Relaxed structures from a DFT study of an ordered monolayer of the phosphonic acid C6H7O3P (R-PO(OH)2 → RPO3H* + ½ H2, R = phenyl) on bare Au(111)

They can include metastable forms, forms that only their symmetry keeps from distorting, and reference structures, such as a clean host or a free molecule. Many lattices were held, and may come from another functional. Learned potentials proposed many of the starting structures, and made any amorphous part.

A slab (24 Au, 12 C, 12 H, 6 O and 2 P atoms), relaxed in rev-vdW-DF2 with the first 12 atoms held:
56
Lattice="-4.3491 7.5328 0 -4.3491 -2.5109 0 0 0 36" pbc="T T F"
Au -4.349 -0.837 1
Au -1.45 -0.837 1
Au -5.799 1.674 1
Au -2.899 1.674 1
Au -7.248 4.185 1
Au -4.349 4.185 1
Au -2.899 -1.674 3.367
Au -4.349 0.837 3.367
Au -1.45 0.837 3.367
Au -5.799 3.348 3.367
Au -2.899 3.348 3.367
Au -4.349 5.859 3.367
Au -7.225 2.521 5.743
Au -4.327 2.525 5.743
Au -5.776 0.009 5.75
Au -2.891 -0.017 5.784
Au -0.009 0.014 5.784
Au -5.779 5.036 5.751
Au -5.73 1.728 8.091
Au -2.848 1.687 8.101
Au -7.208 4.219 8.102
Au -4.264 4.213 8.091
Au -4.302 -0.812 8.162
Au -5.751 6.72 8.163
O -4.611 -0.715 10.367
O -5.6 1.698 10.399
O -4.223 4.336 10.4
O -5.818 6.399 10.368
H -3.435 2.935 10.744
H -6.417 3.08 10.743
O -2.741 2.196 10.825
O -6.711 4.051 10.822
P -5.601 0.264 10.972
P -5.466 5.051 10.973
H -3.136 -0.03 12.437
H -4.491 7.331 12.444
C -5.242 0.365 12.731
C -5.2 5.308 12.732
C -3.918 0.197 13.167
C -4.684 6.538 13.172
H -5.867 3.326 13.316
H -2.943 3.285 13.32
C -1.908 3.167 13.654
C -5.453 4.28 13.652
C -3.618 0.326 14.524
C -4.421 6.729 14.529
H -2.587 0.198 14.86
H -8.366 5.175 14.867
C -5.949 0.781 15.009
C -5.189 4.481 15.008
C -4.63 0.62 15.443
C -4.67 5.703 15.445
H -2.397 3.514 15.723
H -5.394 3.677 15.719
H -4.388 0.724 16.504
H -4.46 5.858 16.507

A slab (24 Au, 12 C, 12 H, 6 O and 2 P atoms), relaxed in rev-vdW-DF2 with the first 12 atoms held:
56
Lattice="-4.3491 7.5328 0 -4.3491 -2.5109 0 0 0 36" pbc="T T F"
Au -4.349 -0.837 1
Au -1.45 -0.837 1
Au -5.799 1.674 1
Au -2.899 1.674 1
Au -7.248 4.185 1
Au -4.349 4.185 1
Au -2.899 -1.674 3.367
Au -4.349 0.837 3.367
Au -1.45 0.837 3.367
Au -5.799 3.348 3.367
Au -2.899 3.348 3.367
Au -4.349 5.859 3.367
Au -8.695 5.019 5.746
Au -2.892 0.01 5.756
Au -7.236 2.512 5.763
Au -4.351 2.502 5.762
Au -1.467 2.52 5.775
Au -5.807 5.029 5.76
Au -4.335 -0.837 8.093
Au -1.458 -0.819 8.106
Au -7.23 4.2 8.119
Au -4.331 4.178 8.095
Au -5.803 1.684 8.15
Au -2.886 1.69 8.154
O -1.25 -0.669 10.33
O -5.614 1.792 10.396
O -7.356 4.016 10.434
O -3.028 1.495 10.463
H -5.559 4.266 10.72
O -4.596 4.553 10.69
O -4.585 -0.512 10.786
H -1.195 1.703 10.768
P -4.397 6.149 10.933
P -4.401 1.082 10.992
H -3.582 3.338 12.597
H -2.237 -0.758 12.709
C -4.455 6.405 12.714
C -4.418 1.35 12.774
H -6.68 3.568 13.016
H -5.242 -0.596 13.266
C -3.982 2.585 13.281
C -5.682 6.71 13.322
C -7.637 3.808 13.488
C -4.914 0.373 13.65
C -4.066 2.844 14.65
C -1.389 -0.593 14.698
C -7.701 4.039 14.863
C -4.987 0.636 15.019
H -3.73 3.811 15.034
H -2.348 -0.347 15.161
C -4.571 1.872 15.519
H -6.787 3.984 15.459
C -4.574 6.863 15.467
H -5.381 -0.13 15.692
H -4.616 7.055 16.543
H -4.639 2.079 16.591

A slab (24 Au, 12 C, 12 H, 6 O and 2 P atoms), relaxed in rev-vdW-DF2 with the first 12 atoms held:
56
Lattice="5.7987 5.0219 0 -2.8994 5.0219 0 0 0 36" pbc="T T F"
Au 0 1.674 1
Au -1.45 4.185 1
Au 1.45 4.185 1
Au 4.349 4.185 1
Au 0 6.696 1
Au 2.899 6.696 1
Au 0 3.348 3.367
Au 2.899 3.348 3.367
Au -1.45 5.859 3.367
Au 1.45 5.859 3.367
Au 4.349 5.859 3.367
Au 2.899 8.37 3.367
Au -0.008 0.041 5.737
Au 2.885 5.054 5.747
Au -1.457 2.54 5.761
Au 1.439 2.557 5.762
Au -0.009 5.07 5.758
Au 1.439 7.561 5.757
Au -0.001 1.752 8.106
Au -1.459 4.265 8.109
Au 1.434 4.269 8.123
Au 4.364 4.269 8.106
Au 0.017 6.797 8.142
Au 2.905 6.79 8.102
O 0.132 1.573 10.297
O 2.924 6.583 10.285
O 1.373 4.482 10.509
O -0.181 6.927 10.535
H -0.157 4.48 10.701
O -1.177 4.629 10.718
H 3.461 3.277 10.757
O 3.839 4.231 10.796
P 2.618 5.262 10.973
P -1.461 6.194 10.967
H 2.331 7.789 12.354
H -0.569 2.626 12.466
C 1.155 1.348 12.736
C 2.518 5.665 12.727
C 2.36 7.005 13.115
C 0.091 2.141 13.191
H -0.093 5.085 13.311
H 2.726 3.613 13.405
C 2.596 4.658 13.7
C -0.916 5.713 13.658
C 2.266 7.327 14.469
C -0.125 2.285 14.562
H 2.149 8.374 14.766
H -0.954 2.902 14.912
C -1.147 5.853 15.026
C 2.51 4.99 15.053
C 2.341 6.323 15.437
C 0.7 1.632 15.479
H -0.497 5.337 15.737
H 2.571 4.2 15.806
H 2.273 6.581 16.498
H 0.519 1.742 16.552

A slab (24 Au, 12 C, 12 H, 6 O and 2 P atoms), relaxed in rev-vdW-DF2 with the first 12 atoms held:
56
Lattice="5.7987 5.0219 0 -2.8994 5.0219 0 0 0 36" pbc="T T F"
Au 0 1.674 1
Au -1.45 4.185 1
Au 1.45 4.185 1
Au 4.349 4.185 1
Au 0 6.696 1
Au 2.899 6.696 1
Au 0 3.348 3.367
Au 2.899 3.348 3.367
Au -1.45 5.859 3.367
Au 1.45 5.859 3.367
Au 4.349 5.859 3.367
Au 2.899 8.37 3.367
Au 1.45 2.529 5.739
Au -0.011 5.045 5.739
Au 5.772 5.044 5.75
Au 4.328 7.547 5.749
Au 2.884 5.049 5.755
Au 1.431 7.547 5.786
Au -0.007 1.714 8.069
Au -1.448 4.228 8.103
Au 1.436 4.207 8.094
Au 4.331 4.215 8.121
Au 2.893 6.769 8.141
Au 0.002 6.714 8.171
O 0.201 1.966 10.231
O 4.169 4.33 10.431
O 3.017 6.694 10.378
O -0.188 6.338 10.58
O 1.667 4.551 10.657
H 0.88 5.223 10.696
H 2.845 9.45 10.813
O -1.964 4.627 10.943
P 3.074 5.276 10.942
P 1.245 1.179 11.014
H -0.645 2.98 12.279
C 1.044 1.703 12.725
C 3.231 5.383 12.732
H 1.613 6.808 12.88
H 1.99 9.023 12.887
C 0.012 2.592 13.063
C 4.196 4.645 13.431
C 2.354 6.223 13.431
H -0.223 5.513 13.462
C -1.017 6.215 13.723
C -0.17 2.957 14.398
H -0.99 3.627 14.665
C 4.276 4.746 14.82
C 2.424 6.3 14.822
C 1.7 1.573 15.054
C 0.673 2.457 15.391
H 1.725 6.941 15.362
H 2.151 9.216 15.358
C 3.386 5.564 15.517
H -0.543 6.19 15.829
H 0.523 2.75 16.434
H 3.45 5.639 16.605

A slab (28 Au, 12 C, 12 H, 6 O and 2 P atoms), relaxed in rev-vdW-DF2 with the first 14 atoms held:
60
Lattice="-2.8994 10.0437 0 -4.3491 -2.5109 0 0 0 36" pbc="T T F"
Au -4.349 -0.837 1
Au -1.45 -0.837 1
Au -2.899 1.674 1
Au -4.349 4.185 1
Au -1.45 4.185 1
Au -5.799 6.696 1
Au -2.899 6.696 1
Au -2.899 -1.674 3.367
Au -4.349 0.837 3.367
Au -1.45 0.837 3.367
Au -5.799 3.348 3.367
Au -2.899 3.348 3.367
Au -4.349 5.859 3.367
Au -2.899 8.37 3.367
Au -2.888 0.047 5.779
Au -0.012 0.033 5.753
Au -4.341 2.549 5.756
Au -1.465 2.55 5.752
Au -5.785 5.062 5.755
Au -2.897 5.077 5.754
Au -4.348 7.584 5.754
Au -4.367 -0.763 8.134
Au -1.442 4.229 8.114
Au -4.337 4.302 8.113
Au -5.824 6.812 8.114
Au -2.87 6.784 8.111
Au -1.464 -0.742 8.176
Au -2.904 1.75 8.172
O -3.207 1.838 10.396
O -4.177 4.261 10.429
O -2.807 6.916 10.428
O -4.415 8.971 10.399
H -2.016 5.51 10.783
H -4.993 5.654 10.783
O -5.675 2.259 10.876
O -5.288 6.622 10.875
P -4.181 2.831 11.008
P -4.046 7.629 11.009
H -0.265 -0.09 12.481
H -1.726 2.431 12.477
C -3.809 2.926 12.767
C -3.777 7.902 12.768
C -2.496 2.696 13.204
C -3.321 9.154 13.208
H -5.834 3.435 13.358
H -4.349 5.892 13.357
C -4.807 3.266 13.691
C -3.983 6.867 13.691
C -2.188 2.811 14.56
C -3.07 9.362 14.565
H -4.153 -2.221 14.904
H -1.162 2.644 14.897
C -4.492 3.376 15.046
C -3.733 7.083 15.047
C -3.183 3.15 15.48
C -3.275 8.329 15.483
H -5.278 3.635 15.76
H -3.9 6.272 15.76
H -2.937 3.238 16.542
H -3.078 8.497 16.545

A slab (28 Au, 12 C, 12 H, 6 O and 2 P atoms), relaxed in rev-vdW-DF2 with the first 14 atoms held:
60
Lattice="-2.8994 10.0437 0 -4.3491 -2.5109 0 0 0 36" pbc="T T F"
Au -4.349 -0.837 1
Au -1.45 -0.837 1
Au -2.899 1.674 1
Au -4.349 4.185 1
Au -1.45 4.185 1
Au -5.799 6.696 1
Au -2.899 6.696 1
Au -2.899 -1.674 3.367
Au -4.349 0.837 3.367
Au -1.45 0.837 3.367
Au -5.799 3.348 3.367
Au -2.899 3.348 3.367
Au -4.349 5.859 3.367
Au -2.899 8.37 3.367
Au -2.915 0.033 5.746
Au -4.346 2.56 5.749
Au -4.366 7.552 5.745
Au -4.363 -2.457 5.762
Au -1.434 2.546 5.755
Au -5.828 5.036 5.785
Au -2.932 5.06 5.762
Au -2.93 1.783 8.046
Au -1.467 -0.803 8.114
Au -1.502 4.283 8.115
Au -5.863 6.771 8.147
Au -4.365 -0.781 8.182
Au -4.426 4.265 8.166
Au -2.981 6.761 8.2
O -2.504 1.54 10.151
O -3.993 -0.6 10.394
O -4.26 4.208 10.489
O -3.455 6.671 10.638
H -6.62 5.386 10.904
O -5.919 6.112 10.914
P -3.526 0.73 10.971
H -4.578 2.657 11.02
P -4.415 5.596 11.14
O -4.784 1.691 11.241
H -2.995 -1.723 12.49
C -2.697 0.415 12.535
H -2.192 2.507 12.784
H -2.087 5.026 12.755
C -4.222 5.38 12.917
C -2.545 -0.886 13.031
C -2.107 1.5 13.202
C -2.945 5.097 13.428
H -6.317 5.684 13.391
C -5.322 5.453 13.782
C -4.714 8.951 14.205
C -1.38 1.286 14.371
H -4.597 7.938 14.597
C -2.776 4.893 14.797
C -1.236 -0.011 14.874
H -0.902 2.128 14.878
H -1.778 4.681 15.19
C -5.144 5.246 15.151
C -3.874 4.967 15.659
H -0.657 -0.178 15.786
H -6.006 5.301 15.821
H -3.737 4.806 16.732

A slab (28 Au, 12 C, 12 H, 6 O and 2 P atoms), relaxed in rev-vdW-DF2 with the first 14 atoms held:
60
Lattice="-7.2484 2.5109 0 -5.7987 -5.0219 0 0 0 36" pbc="T T F"
Au -8.698 -3.348 1
Au -5.799 -3.348 1
Au -10.148 -0.837 1
Au -7.248 -0.837 1
Au -4.349 -0.837 1
Au -1.45 -0.837 1
Au -5.799 1.674 1
Au -7.248 -4.185 3.367
Au -11.598 -1.674 3.367
Au -8.698 -1.674 3.367
Au -5.799 -1.674 3.367
Au -2.899 -1.674 3.367
Au -7.248 0.837 3.367
Au -4.349 0.837 3.367
Au -4.358 -2.55 5.746
Au -10.156 -2.536 5.747
Au -7.259 -2.535 5.73
Au -7.248 2.464 5.743
Au -2.887 -0.054 5.759
Au -8.706 -0.027 5.764
Au -5.789 -0.04 5.761
Au -8.736 -3.427 8.141
Au -5.856 -3.433 8.097
Au -10.192 -0.961 8.133
Au -7.305 -0.952 8.102
Au -4.414 -0.867 8.127
Au -1.477 -0.884 8.133
Au -5.8 1.61 8.14
O -3.731 -2.126 9.994
O -1.118 -0.93 10.317
O -7.331 -0.787 10.387
O -5.855 1.233 10.708
H -6.538 -2.074 10.756
O -6.018 -2.95 10.868
P -7.315 0.658 10.94
H -11.446 -2.781 11.099
P -4.467 -2.742 11.206
O -11.157 -1.575 11.632
H -3.002 -0.237 11.554
H -8.855 -1.226 12.477
C -3.579 -0.422 12.464
C -4.387 -1.563 12.558
C -7.656 0.568 12.702
H -12.355 -2.659 13.224
C -8.484 -0.465 13.168
H -8.658 -3.68 13.471
C -3.495 0.455 13.547
C -7.211 1.565 13.583
C -5.118 -1.815 13.731
H -5.761 -2.698 13.797
C -8.87 -0.491 14.508
C -4.212 0.197 14.716
C -5.026 -0.936 14.808
H -9.535 -1.285 14.86
C -7.604 1.528 14.92
C -8.436 0.506 15.384
H -4.144 0.888 15.561
H -7.257 2.307 15.605
H -5.604 -1.125 15.715
H -8.755 0.49 16.429

A slab (16 Au, 6 C, 6 H, 3 O and 1 P atoms), relaxed in rev-vdW-DF2 with the first 8 atoms held:
32
Lattice="-2.8994 5.0219 0 -4.3491 -2.5109 0 0 0 36" pbc="T T F"
Au -4.349 -0.837 1
Au -1.45 -0.837 1
Au -5.799 1.674 1
Au -2.899 1.674 1
Au -2.899 -1.674 3.367
Au -4.349 0.837 3.367
Au -1.45 0.837 3.367
Au -2.899 3.348 3.367
Au -4.346 2.516 5.74
Au -1.45 2.498 5.738
Au -2.902 -0.022 5.778
Au -0.009 0.006 5.755
Au -4.367 -0.82 8.147
Au -5.795 1.662 8.095
Au -2.901 1.671 8.121
Au -4.355 4.141 8.125
O -3.842 4.19 10.308
O -4.573 -0.826 10.484
H -3.271 0.255 10.927
P -1.057 0.513 11.027
O -2.593 0.993 11.019
H -3.557 3.107 12.558
C -0.544 0.239 12.73
H -4.639 -0.163 13.168
C -3.324 3.95 13.215
C -4.558 -1.184 13.551
C -2.876 3.735 14.52
C -4.106 -1.408 14.851
H -2.773 2.713 14.893
C -6.889 2.307 15.335
H -3.828 -0.561 15.483
H -6.524 2.133 16.351

A slab (16 Au, 6 C, 6 H, 3 O and 1 P atoms), relaxed in rev-vdW-DF2 with the first 8 atoms held:
32
Lattice="-2.8994 5.0219 0 -4.3491 -2.5109 0 0 0 36" pbc="T T F"
Au -4.349 -0.837 1
Au -1.45 -0.837 1
Au -5.799 1.674 1
Au -2.899 1.674 1
Au -2.899 -1.674 3.367
Au -4.349 0.837 3.367
Au -1.45 0.837 3.367
Au -2.899 3.348 3.367
Au -1.438 2.485 5.738
Au -2.898 -0.022 5.757
Au -7.232 2.494 5.752
Au -4.344 2.514 5.753
Au -4.251 -0.856 8.138
Au -5.727 1.578 8.119
Au -2.849 1.638 8.118
Au -4.31 4.081 8.113
O -0.813 0.352 9.978
O -5.86 1.741 10.735
H -5.109 2.412 10.964
P -3.058 4.5 11.093
O -3.738 3.16 11.248
H -2.209 1.215 12.105
C -4.555 -2.007 12.571
C -1.377 1.243 12.813
H -5.452 2.544 13.267
C -3.474 -1.923 13.461
C -1.463 2.049 13.946
H -2.374 2.628 14.124
C -3.567 -1.103 14.588
C -4.735 -0.377 14.833
H -2.715 -1.019 15.267
H -4.801 0.27 15.712

A slab (16 Au, 6 C, 6 H, 3 O and 1 P atoms), relaxed in rev-vdW-DF2 with the first 8 atoms held:
32
Lattice="-2.8994 5.0219 0 -4.3491 -2.5109 0 0 0 36" pbc="T T F"
Au -4.349 -0.837 1
Au -1.45 -0.837 1
Au -5.799 1.674 1
Au -2.899 1.674 1
Au -2.899 -1.674 3.367
Au -4.349 0.837 3.367
Au -1.45 0.837 3.367
Au -2.899 3.348 3.367
Au -2.902 -0.007 5.733
Au -1.469 2.517 5.742
Au -4.382 2.513 5.778
Au -2.903 5.005 5.757
Au -4.365 -0.846 8.09
Au -2.912 1.65 8.113
Au -4.395 4.157 8.113
Au -5.804 1.618 8.183
O -1.218 -0.27 10.237
O -5.939 1.623 10.512
P -3.017 4.105 11.094
H -4.361 2.335 11.155
O -3.433 2.598 11.429
H -3.683 -0.726 11.555
C -4.015 -1.134 12.515
C -0.071 0.033 12.617
C -4.036 -0.315 13.642
H -3.714 0.726 13.553
C -3.387 4.538 13.849
H -3.709 3.496 13.921
C -4.46 -0.831 14.871
C -0.504 0.344 14.974
H -4.482 -0.186 15.753
H -0.837 -0.058 15.935
